Relaxed structures from a DFT study of the aqueous equilibrium [HfCl2(OH)4]²⁻ + Cl⁻ + H⁺ ⇌ [HfCl3(OH)3]²⁻ + H2O

They can include metastable forms and fragments. Learned potentials proposed many of the starting structures.

A dissolved species (3 Cl, 3 H, 1 Hf and 3 O atoms, charge -2, singlet), relaxed in B3LYP-D4 in a continuum of water:
10
pbc="F F F"
Hf 0.099 0.036 0.091
Cl 2.66 0.205 -0.359
Cl 0.244 2.311 1.351
Cl 0.655 -1.148 2.343
O -0.05 -1.84 -0.688
O -1.899 0.12 0.478
O -0.127 0.912 -1.734
H 0.039 -2.608 -0.108
H 0.652 1.106 -2.273
H -2.273 0.906 0.9

A dissolved species (3 Cl, 3 H, 1 Hf and 3 O atoms, charge -2, singlet), relaxed in B3LYP-D4 in a continuum of water:
10
pbc="F F F"
Hf 0.071 -0.234 -0.137
Cl 0.957 -1.907 1.675
Cl -0.096 -2.219 -1.795
Cl 2.532 0.106 -0.917
O -0.703 0.92 -1.627
O 0.401 1.361 1.091
O -1.768 -0.575 0.669
H -0.797 1.87 -1.468
H 1.253 1.818 1.06
H -1.85 -1.141 1.449

A dissolved species (3 Cl, 3 H, 1 Hf and 3 O atoms, charge -2, singlet), relaxed in B3LYP-D4 in a continuum of water:
10
pbc="F F F"
Hf -0.031 -0.103 0.035
Cl 0.667 -2.28 1.179
Cl 2.346 1.003 0.362
Cl -0.904 2.019 -1.133
O 0.796 -0.756 -1.732
O -1.874 -0.896 -0.249
O -0.398 0.746 1.871
H 1.71 -0.564 -1.978
H -2.584 -0.422 -0.702
H 0.272 1.254 2.347

A dissolved species with 12 outer waters (3 Cl, 27 H, 1 Hf and 15 O atoms, charge -2, singlet), relaxed in B3LYP-D4 in a continuum of water:
46
pbc="F F F"
Hf -1.047 1.388 0.691
Cl -3.254 1.836 -0.634
Cl -2.573 -0.251 2.126
Cl -1.665 3.272 2.299
O -0.054 2.59 -0.583
O 0.555 0.937 1.867
O -0.683 -0.224 -0.53
H 0.616 1.165 2.82
H -1.12 -1.078 -0.365
H -0.291 2.662 -1.536
O 1.171 -1.734 2.481
H 0.901 -2.338 1.754
H 0.963 -0.829 2.151
O -0.618 2.626 -3.326
H -0.733 1.643 -3.39
H 0.203 2.813 -3.805
O 0.634 1.205 4.675
H 1.531 1.053 5.009
H 0.193 0.322 4.73
O 1.553 -1.183 -3.786
H 1.75 -1.191 -2.815
H 1.583 -2.114 -4.055
O -2.25 -2.626 -0.096
H -2.738 -2.205 -0.844
H -2.538 -2.127 0.692
O -0.961 -0.089 -3.207
H -0.838 -0.097 -2.219
H -0.147 -0.528 -3.545
O 3.01 0.689 0.631
H 3.024 1.526 0.113
H 2.162 0.764 1.134
O 1.774 -1.137 -1.071
H 2.373 -0.572 -0.528
H 0.879 -0.74 -0.891
O 0.528 -3.328 0.248
H -0.413 -3.128 0.06
H 1.034 -2.677 -0.284
O -0.624 -1.265 4.494
H 0.039 -1.593 3.837
H -1.356 -0.969 3.917
O -3.424 -1.105 -2.142
H -2.64 -0.939 -2.707
H -3.508 -0.265 -1.647
O 2.591 3.058 -0.781
H 1.609 2.93 -0.672
H 2.8 3.852 -0.268

A dissolved species with 12 outer waters (3 Cl, 27 H, 1 Hf and 15 O atoms, charge -2, singlet), relaxed in B3LYP-D4 in a continuum of water:
46
pbc="F F F"
Hf -1.571 1.109 -0.471
Cl -2.948 2.593 -2.12
Cl -3.742 -0.372 -0.157
Cl -2.419 2.691 1.397
O 0.063 2.222 -0.864
O -0.622 0.045 0.942
O -1.153 -0.213 -2.004
H -0.062 0.425 1.655
H -1.845 -0.81 -2.322
H 0.161 2.733 -1.693
O -0.081 3.404 -3.474
H 0.076 2.491 -3.816
H -1.033 3.4 -3.259
O 3.083 -0.829 -0.389
H 2.339 -1.198 -0.939
H 3.855 -0.836 -0.974
O 2.395 1.698 0.415
H 2.662 0.803 0.087
H 1.553 1.909 -0.071
O -0.517 -2.497 1.67
H -1.434 -2.661 1.983
H -0.56 -1.561 1.319
O -4.684 0.824 2.763
H -4.001 1.494 2.562
H -4.672 0.281 1.954
O 1.06 -1.854 -1.849
H 0.271 -1.259 -1.871
H 0.756 -2.666 -1.38
O 4.34 3.523 -0.199
H 4.905 3.571 0.586
H 3.642 2.861 0.036
O 0.262 0.751 -4.129
H -0.189 0.458 -4.934
H -0.275 0.376 -3.382
O -3.26 -2.582 2.193
H -3.432 -1.921 1.491
H -3.489 -2.122 3.015
O 0.171 -4.063 -0.421
H 0.905 -4.627 -0.133
H -0.088 -3.542 0.385
O 1.252 0.913 2.824
H 1.52 -0.022 2.969
H 1.766 1.217 2.039
O 1.694 -1.842 3.194
H 0.898 -2.166 2.707
H 2.447 -2.151 2.667
